Relaxed crystal structures

Mg3Si2O5(OH)4 (P31m), relaxed in HSE06:
{"group": "P31m", "cell": {"a": 5.318, "c": 7.401}, "sites": [["Mg", "3c", 0.3316, 0, 0.457], ["Si", "2b", "1/3", "2/3", 0.0814], ["O", "2b", "1/3", "2/3", 0.2968], ["O", "3c", 0.5089, 0, 0.0007], ["O", "3c", 0.6645, 0, 0.5886], ["O", "1a", 0, 0, 0.3082], ["H", "3c", 0.653, 0, 0.7177], ["H", "1a", 0, 0, 0.1793]]}

NH4Mg3AlSi3O10(OH)2 (P21), relaxed in HSE06:
{"group": "P2_1", "cell": {"a": 5.318, "b": 9.23, "c": 10.706, "beta": 98.31}, "sites": [["Mg", "2a", 0.7491, 0.5, 0.5007], ["Mg", "2a", 0.7484, 0.8292, 0.5029], ["Mg", "2a", 0.7443, 0.1649, 0.4984], ["Al", "2a", 0.3494, 0.1663, 0.2393], ["Si", "2a", 0.3345, 0.8301, 0.2408], ["Si", "2a", 0.8363, 0.6644, 0.2437], ["Si", "2a", 0.8471, 0.3334, 0.2391], ["O", "2a", 0.6181, 0.2292, 0.1809], ["O", "2a", 0.5857, 0.7612, 0.1886], ["O", "2a", 0.0857, 0.7285, 0.186], ["O", "2a", 0.1018, 0.2861, 0.1817], ["O", "2a", 0.2795, 0.9888, 0.1788], ["O", "2a", 0.7857, 0.5013, 0.1889], ["O", "2a", 0.3878, 0.1639, 0.402], ["O", "2a", 0.3795, 0.8311, 0.3924], ["O", "2a", 0.8886, 0.6674, 0.3947], ["O", "2a", 0.8869, 0.3326, 0.3925], ["O", "2a", 0.8875, -0.0034, 0.4048], ["O", "2a", 0.3899, 0.497, 0.4009], ["H", "2a", 0.8628, 0.0045, 0.315], ["H", "2a", 0.364, 0.4851, 0.3114], ["N", "2a", 0.8206, -0.0096, 0.0007], ["H", "2a", 0.9828, 0.9897, 0.0673], ["H", "2a", 0.6631, -0.0216, 0.0435], ["H", "2a", 0.834, 0.9073, 0.9359], ["H", "2a", 0.8122, 0.0873, 0.9541]]}

NH4Mg3AlSi3O10(OH)2 (P21), relaxed in r2SCAN:
{"group": "P2_1", "cell": {"a": 5.311, "b": 9.235, "c": 10.484, "beta": 98.27}, "sites": [["Mg", "2a", 0.7488, 0.5, 0.5004], ["Mg", "2a", 0.7479, 0.8294, 0.5027], ["Mg", "2a", 0.7454, 0.1651, 0.4989], ["Al", "2a", 0.3516, 0.1662, 0.2346], ["Si", "2a", 0.3345, 0.8305, 0.2358], ["Si", "2a", 0.8362, 0.6643, 0.2383], ["Si", "2a", 0.8487, 0.3337, 0.234], ["O", "2a", 0.62, 0.2292, 0.1743], ["O", "2a", 0.5842, 0.76, 0.1821], ["O", "2a", 0.0845, 0.7302, 0.1798], ["O", "2a", 0.1045, 0.286, 0.1763], ["O", "2a", 0.2837, 0.9893, 0.1724], ["O", "2a", 0.7872, 0.5012, 0.1821], ["O", "2a", 0.3891, 0.1637, 0.4008], ["O", "2a", 0.3799, 0.8315, 0.3909], ["O", "2a", 0.8884, 0.6671, 0.3928], ["O", "2a", 0.8874, 0.3331, 0.3909], ["O", "2a", 0.8871, -0.0033, 0.4019], ["O", "2a", 0.3887, 0.4972, 0.3977], ["H", "2a", 0.8614, 0.0057, 0.31], ["H", "2a", 0.362, 0.4842, 0.3061], ["N", "2a", 0.7989, -0.0071, 0.0034], ["H", "2a", 0.9632, 0.9929, 0.0697], ["H", "2a", 0.6421, -0.0209, 0.048], ["H", "2a", 0.8148, 0.9097, 0.9375], ["H", "2a", 0.7876, 0.0904, 0.9569]]}

Li2MgSiS4 (Pnma), relaxed in HSE06:
{"group": "Pnma", "cell": {"a": 13.435, "b": 7.838, "c": 6.054}, "sites": [["Li", "8d", 0.319, 0.0258, 0.3594], ["Mg", "4b", 0, 0, 0.5], ["Si", "4c", 0.0819, 0.25, 0.1208], ["S", "8d", 0.147, 0.0234, 0.2445], ["S", "4c", 0.9348, 0.25, 0.2673], ["S", "4c", 0.0933, 0.25, 0.7719]]}

Cs2MgSiS4 (C2), relaxed in HSE06:
{"group": "C2", "cell": {"a": 7.68, "b": 12.354, "c": 5.951, "beta": 112.54}, "sites": [["Cs", "2a", 0, 0.358, 0], ["Cs", "2b", 0, 0.649, 0.5], ["Mg", "2a", 0, -0.0008, 0], ["Si", "2b", 0, 0.0068, 0.5], ["S", "4c", 0.1713, 0.1019, 0.8041], ["S", "4c", 0.1758, 0.9079, 0.3795]]}

Cs2MgSiS4 (P2/c), relaxed in HSE06:
{"group": "P2/n", "cell": {"a": 7.606, "b": 12.387, "c": 5.952, "beta": 111.34}, "sites": [["Cs", "2e", 0.25, 0.6039, 0.25], ["Cs", "2f", 0.25, 0.8953, 0.75], ["Mg", "2e", 0.25, 0.2409, 0.25], ["Si", "2f", 0.25, 0.249, 0.75], ["S", "4g", 0.4196, 0.3443, 0.0489], ["S", "4g", 0.428, 0.151, 0.626]]}

Cs2MgSiS4 (Fddd), relaxed in HSE06:
{"group": "Fddd", "origin": 2, "cell": {"a": 5.995, "b": 14.227, "c": 24.565}, "sites": [["Cs", "16g", 0.125, 0.125, 0.4473], ["Mg", "8a", 0.125, 0.125, 0.125], ["Si", "8b", 0.125, 0.125, 0.625], ["S", "32h", 0.0876, 0.289, 0.9239]]}

Rb2MgSiS4 (Fddd), relaxed in HSE06:
{"group": "Fddd", "origin": 2, "cell": {"a": 5.951, "b": 13.807, "c": 23.211}, "sites": [["Rb", "16g", 0.125, 0.125, 0.4457], ["Mg", "8a", 0.125, 0.125, 0.125], ["Si", "8b", 0.125, 0.125, 0.625], ["S", "32h", 0.0868, 0.2853, 0.9266]]}

Cs2MgSiS4 (C2/c), relaxed in HSE06:
{"group": "C2/c", "cell": {"a": 10.993, "b": 10.893, "c": 16.233, "beta": 101.77}, "sites": [["Cs", "8f", 0.4667, 0.1899, 0.1038], ["Cs", "8f", 0.2133, 0.0527, 0.6047], ["Mg", "8f", 0.3984, 0.1766, 0.8227], ["Si", "8f", 0.1396, 0.0737, 0.3344], ["S", "4e", 0, 0.9617, 0.25], ["S", "4e", 0, 0.4637, 0.25], ["S", "8f", 0.2424, 0.4382, 0.0944], ["S", "8f", 0.2427, 0.1811, 0.2654], ["S", "8f", 0.4508, 0.3206, 0.5857]]}
